Relaxed crystal structures

MgFeO2 (I41/amd), relaxed in r2SCAN+U:
{"group": "I4_1/amd", "origin": 2, "cell": {"a": 6.177, "c": 8.274}, "sites": [["Fe", "8d", 0, 0, 0.5], ["Mg", "8c", 0, 0, 0], ["O", "16h", 0, 0.5159, 0.253]]}

MgFeO2 (C2/c), relaxed in r2SCAN+U:
{"group": "C2/c", "cell": {"a": 10.566, "b": 6.03, "c": 5.259, "beta": 110.68}, "sites": [["Fe", "8f", 0.8767, 0.1226, 0.0014], ["Mg", "8f", 0.8736, 0.6254, -0.0031], ["O", "8f", 0.7489, 0.8851, 0.766], ["O", "4e", 0, 0.3734, 0.25], ["O", "4e", 0, 0.8547, 0.25]]}

MgFeO2 (I41/amd), relaxed in PBE+U:
{"group": "I4_1/amd", "origin": 2, "cell": {"a": 6.265, "c": 8.341}, "sites": [["Fe", "8d", 0, 0, 0.5], ["Mg", "8c", 0, 0, 0], ["O", "16h", 0, 0.517, 0.2535]]}
